Relaxed point defects in SiGe2O6 (P42/mnm)

Each is one defect in a periodic cell, named by the atoms that it adds and removes. Nearby atoms may have rearranged, and its site needn't be the most stable one. Unless it was free, the lattice is the bulk crystal's, which may come from another functional.

One interstitial F atom (FGe20O60Si10, charge -1), loosely relaxed in r2SCAN:
91
Lattice="0 4.3349 8.4091 8.6699 -4.3349 0 4.3349 8.6699 0" pbc="T T T"
O 3.027 -1.231 0.016
O 1.295 1.237 0.001
O 3.026 3.063 0.002
O 4.883 7.575 1.249
O 5.172 -0.829 1.315
O 9.503 -0.806 1.315
O 7.852 0.828 1.337
O 3.789 1.031 1.263
O 5.158 3.505 1.32
O 9.491 3.516 1.331
O 3.512 5.158 1.321
O 7.842 5.151 1.311
O 12.2 5.153 1.321
Ge 6.516 -2.168 1.394
Ge 2.151 2.084 1.438
Ge 6.5 2.162 1.387
Ge 10.852 2.183 1.393
Ge 6.481 6.522 1.4
F 2.063 0.119 2.078
Ge 4.31 0.001 2.771
Ge 8.688 -0.003 2.799
Ge 4.328 4.327 2.787
Ge 8.666 4.345 2.79
Ge 4.418 8.688 2.772
O 7.331 -1.337 2.864
O 5.697 1.343 2.87
O 10.015 1.356 2.853
O 2.987 2.984 2.869
O 7.326 2.997 2.85
O 5.681 5.665 2.868
O 10.014 5.686 2.855
O 7.503 7.116 2.893
O 2.986 7.337 2.872
O 1.048 1.689 2.983
O 3.395 0.875 4.168
O 7.781 0.902 4.197
Si 2.114 2.234 4.223
Si 6.506 2.167 4.189
Si 10.842 2.183 4.196
O 9.557 3.447 4.195
O 5.221 3.453 4.194
O 3.444 5.214 4.194
O 7.774 5.152 4.226
O 12.082 5.179 4.203
Si 6.537 6.464 4.194
Si 10.845 6.502 4.193
O 5.27 7.806 4.18
O 9.57 7.815 4.192
O 0.927 3.587 4.26
O 5.666 1.356 5.531
O 7.326 2.975 5.544
O 5.688 5.682 5.528
O 10 5.683 5.524
O 3.009 7.319 5.538
O 7.345 7.315 5.524
O 11.661 7.326 5.528
Ge 8.653 0.043 5.608
O 10.012 1.382 5.56
O 2.997 2.995 5.552
Ge 4.339 4.343 5.587
Ge 8.682 4.306 5.601
Ge 4.332 8.676 5.581
Ge 8.661 8.688 5.57
O 5.66 10.044 5.551
Ge 6.493 2.17 7.005
Ge 2.182 6.507 7.024
Ge 6.534 6.514 6.987
Ge 10.807 6.497 6.986
O 5.154 7.836 7.048
O 9.466 7.853 7.039
Ge 6.498 10.846 7.021
O 7.839 0.835 7.069
O 0.796 3.503 7.058
O 5.153 3.504 7.056
O 9.499 3.504 7.072
O 3.541 5.174 7.056
O 7.873 5.156 7.052
O 3.506 9.495 7.06
O 7.851 9.514 7.053
O 7.386 3.057 8.399
Si 8.683 4.343 8.408
Si 4.387 4.37 8.389
O 5.714 5.594 8.352
O 9.945 5.625 8.4
O 7.395 7.394 8.394
O 11.623 7.42 8.351
Si 12.963 8.618 8.392
Si 4.325 8.658 8.391
Si 8.665 8.671 8.394
O 5.649 9.91 8.385
O 9.96 9.948 8.401

One interstitial F atom (FGe20O60Si10, atomic moments summing to 0.9 μB), loosely relaxed in r2SCAN:
91
Lattice="0 4.3349 8.4091 8.6699 -4.3349 0 4.3349 8.6699 0" pbc="T T T"
O 3.029 -1.24 0.019
O 1.307 1.247 0.019
O 4.949 7.591 1.248
O 5.183 -0.825 1.316
O 9.505 -0.793 1.314
O 7.845 0.829 1.323
O 3.689 0.95 1.285
O 5.159 3.508 1.32
O 9.492 3.503 1.325
O 7.855 5.148 1.314
O 12.217 5.141 1.337
O 3.513 5.154 1.317
Ge 6.517 -2.172 1.388
Ge 2.18 2.188 1.388
Ge 6.504 2.172 1.38
Ge 10.828 2.152 1.372
Ge 6.496 6.477 1.383
F 1.884 0.292 2.304
Ge 4.35 0.005 2.776
Ge 8.664 0.023 2.792
O 10.006 1.343 2.849
O 7.327 2.996 2.849
Ge 4.344 4.337 2.788
Ge 8.674 4.332 2.788
O 10.022 5.679 2.849
Ge 4.304 8.575 2.777
O 7.341 -1.346 2.86
O 5.695 1.349 2.861
O 3.01 2.984 2.863
O 5.691 5.664 2.864
O 7.436 7.205 2.852
O 2.957 7.298 2.86
O 1.043 1.772 3.03
O 3.418 0.893 4.173
O 7.778 0.896 4.198
Si 6.504 2.174 4.191
Si 10.825 2.158 4.204
O 9.554 3.439 4.192
O 5.223 3.454 4.195
O 0.927 3.556 4.232
O 3.448 5.212 4.193
O 7.792 5.187 4.204
O 12.088 5.167 4.189
Si 6.537 6.479 4.189
Si 10.841 6.495 4.188
O 5.231 7.783 4.188
O 9.565 7.803 4.188
Si 2.197 2.243 4.262
O 5.674 1.352 5.529
O 7.327 2.982 5.538
O 5.7 5.682 5.525
O 10.009 5.675 5.52
O 2.995 7.314 5.534
O 7.337 7.33 5.517
O 11.67 7.315 5.518
O 5.683 10.042 5.549
Ge 8.646 0.023 5.606
O 10.009 1.351 5.551
O 3.018 3.011 5.569
Ge 8.679 4.313 5.593
Ge 4.359 4.357 5.592
Ge 4.336 8.673 5.586
Ge 8.667 8.685 5.577
Ge 6.5 2.168 7.003
O 7.862 5.153 7.048
Ge 2.176 6.494 7.011
Ge 6.528 6.514 6.988
Ge 10.818 6.496 6.98
O 5.156 7.835 7.043
O 9.478 7.847 7.038
Ge 6.507 10.844 7.024
O 7.848 0.828 7.072
O 0.808 3.502 7.056
O 5.163 3.509 7.061
O 9.495 3.496 7.063
O 3.537 5.171 7.058
O 3.516 9.5 7.054
O 7.864 9.515 7.055
O 7.398 3.045 8.4
Si 8.672 4.339 8.392
Si 4.376 4.359 8.392
O 5.678 5.612 8.366
O 9.943 5.613 8.382
O 3.045 7.405 8.389
O 7.397 7.395 8.388
O 11.644 7.405 8.361
Si 4.34 8.666 8.384
Si 8.676 8.666 8.391
O 5.655 9.899 8.38
O 9.972 9.941 8.401
Si 4.313 12.951 8.393

One interstitial F atom (FGe40O120Si20, charge +1), loosely relaxed in r2SCAN:
181
Lattice="4.3349 8.6699 -8.4091 4.3349 8.6699 8.4091 8.6699 -4.3349 -8.4091" pbc="T T T"
O 12.167 5.17 -15.485
O 11.655 3.001 -13.957
Ge 12.926 4.395 -13.968
Si 10.838 2.167 -12.613
O 12.089 5.231 -12.58
Si 10.817 6.525 -12.608
O 13.886 7.822 -12.603
O 10.021 1.346 -11.282
O 11.679 2.986 -11.284
O 10.003 5.689 -11.275
O 11.657 7.333 -11.275
Ge 8.672 4.332 -11.221
Ge 12.999 8.678 -11.207
O 9.492 -0.799 -9.756
Ge 10.852 2.16 -9.814
O 9.513 3.5 -9.763
O 7.851 5.129 -9.752
O 12.19 5.149 -9.751
Ge 6.513 6.493 -9.813
Ge 10.851 6.489 -9.812
O 9.519 7.849 -9.767
Ge 15.173 10.831 -9.812
O 13.826 7.851 -9.745
O 12.179 9.497 -9.741
Si 8.653 0.03 -8.424
O 9.955 1.288 -8.418
O 7.394 3.04 -8.417
O 11.737 3.043 -8.415
Si 8.702 4.293 -8.429
O 5.636 5.607 -8.406
O 9.958 5.608 -8.413
O 7.469 7.291 -8.423
O 11.721 7.381 -8.409
Si 8.724 8.641 -8.446
Si 13.002 8.668 -8.408
O 9.955 9.95 -8.407
O 14.29 9.954 -8.411
O 16.057 11.736 -8.404
O 9.466 -0.764 -7.073
O 7.83 0.839 -7.074
O 5.159 3.52 -7.073
O 9.523 3.487 -7.075
O 7.896 5.076 -7.073
O 12.189 5.148 -7.074
O 5.027 7.751 -7.088
O 9.506 7.846 -7.076
O 13.826 7.849 -7.072
O 12.182 9.494 -7.071
O 7.929 9.573 -7.073
O 13.832 12.186 -7.07
Ge 6.496 2.172 -7.013
Ge 10.853 2.156 -7.014
Ge 6.622 6.348 -7.011
Ge 10.853 6.481 -7.013
F 6.42 8.612 -6.973
Ge 10.851 10.844 -7.01
Ge 15.155 10.832 -7.009
Ge 8.647 0.033 -5.59
Ge 4.324 4.331 -5.606
Ge 8.711 4.288 -5.585
O 5.694 5.668 -5.553
Ge 8.724 8.638 -5.576
Ge 13.002 8.667 -5.604
Ge 13.007 13.01 -5.604
O 7.323 -1.334 -5.541
O 10.018 1.347 -5.541
O 5.67 1.353 -5.543
O 7.332 2.984 -5.542
O 11.673 2.982 -5.543
O 10.017 5.671 -5.543
O 7.431 7.211 -5.532
O 11.659 7.32 -5.547
O 10.019 10.013 -5.546
O 14.35 10.014 -5.542
O 5.584 10.121 -5.531
O 7.317 11.675 -5.546
O 11.663 11.663 -5.543
O 14.35 14.359 -5.545
O 5.211 -0.871 -4.207
O 3.443 0.889 -4.204
O 7.772 0.897 -4.193
Si 6.495 2.175 -4.203
Si 10.853 2.157 -4.203
O 9.577 3.435 -4.187
O 5.219 3.457 -4.209
O 3.456 5.224 -4.211
O 7.792 5.177 -4.198
O 12.126 5.211 -4.209
Si 6.529 6.481 -4.207
Si 10.85 6.491 -4.203
O 5.24 7.814 -4.246
O 9.578 7.786 -4.185
O 13.889 7.787 -4.208
O 7.76 9.533 -4.239
O 12.119 9.556 -4.209
Si 10.84 10.84 -4.205
Si 6.482 10.859 -4.204
O 9.556 12.121 -4.208
O 13.895 12.123 -4.208
O 12.121 13.89 -4.207
O 2.993 -1.345 -2.865
O 10.021 1.344 -2.862
O 5.666 1.354 -2.863
O 2.993 2.99 -2.867
O 7.327 2.989 -2.862
O 11.678 2.982 -2.862
O 5.681 5.686 -2.877
O 10.012 5.681 -2.869
O 7.332 7.319 -2.874
O 11.665 7.325 -2.869
O 5.673 10.023 -2.871
O 10 10.021 -2.874
O 7.328 11.658 -2.873
O 11.66 11.659 -2.872
O 10.015 14.354 -2.864
Ge 4.328 0.008 -2.809
Ge 4.338 4.337 -2.81
Ge 8.678 4.328 -2.797
Ge 4.352 8.661 -2.801
Ge 8.656 8.681 -2.808
Ge 13.004 8.676 -2.812
Ge 8.672 13.004 -2.807
Ge 2.159 2.18 -1.406
Ge 6.504 2.173 -1.402
O 12.147 5.167 -1.372
Ge 6.51 6.499 -1.402
Ge 10.816 6.527 -1.406
O 12.17 9.502 -1.35
Ge 6.498 10.844 -1.401
Ge 10.83 10.842 -1.405
O 3.495 0.801 -1.317
O 5.158 3.51 -1.339
O 9.504 3.512 -1.331
O 3.521 5.157 -1.342
O 7.851 5.156 -1.336
O 5.172 7.845 -1.343
O 9.483 7.861 -1.343
O 7.835 9.498 -1.344
O 9.49 12.185 -1.339
O 7.855 13.836 -1.336
Si 12.93 4.389 -0.059
O 1.203 1.371 -0.018
O 3.044 3.063 -0.004
O 7.39 3.054 -0.001
Si 4.348 4.339 -0.004
Si 8.674 4.339 0.002
O 5.626 5.617 -0.002
O 9.953 5.629 -0.001
O 7.39 7.388 -0.005
O 11.718 7.397 -0.005
Si 4.343 8.664 -0.002
Si 8.66 8.681 -0.003
O 5.616 9.955 -0.004
O 9.942 9.962 -0.005
O 7.382 11.727 -0.001
Si 8.662 13.001 -0.002
O 5.16 3.504 1.335
O 3.519 5.15 1.335
O 7.851 5.16 1.337
O 5.167 7.844 1.334
O 9.484 7.863 1.336
O 7.838 9.5 1.335
O 7.85 13.843 1.335
Ge 2.097 2.282 1.397
Ge 6.509 6.505 1.396
Ge 10.816 6.535 1.396
Ge 6.496 10.838 1.396
Ge 4.349 4.339 2.804
Ge 4.343 8.663 2.799
Ge 8.66 8.682 2.802
O 5.686 5.68 2.863
O 7.329 7.328 2.865
O 5.676 10.016 2.865
O 7.321 11.663 2.862
O 3.459 5.216 4.203
Si 6.508 6.503 4.201
O 5.228 7.786 4.202
Si 6.499 10.841 4.201
O 5.677 10.019 5.542
Ge 4.345 8.666 5.592
O 5.169 7.874 7.09
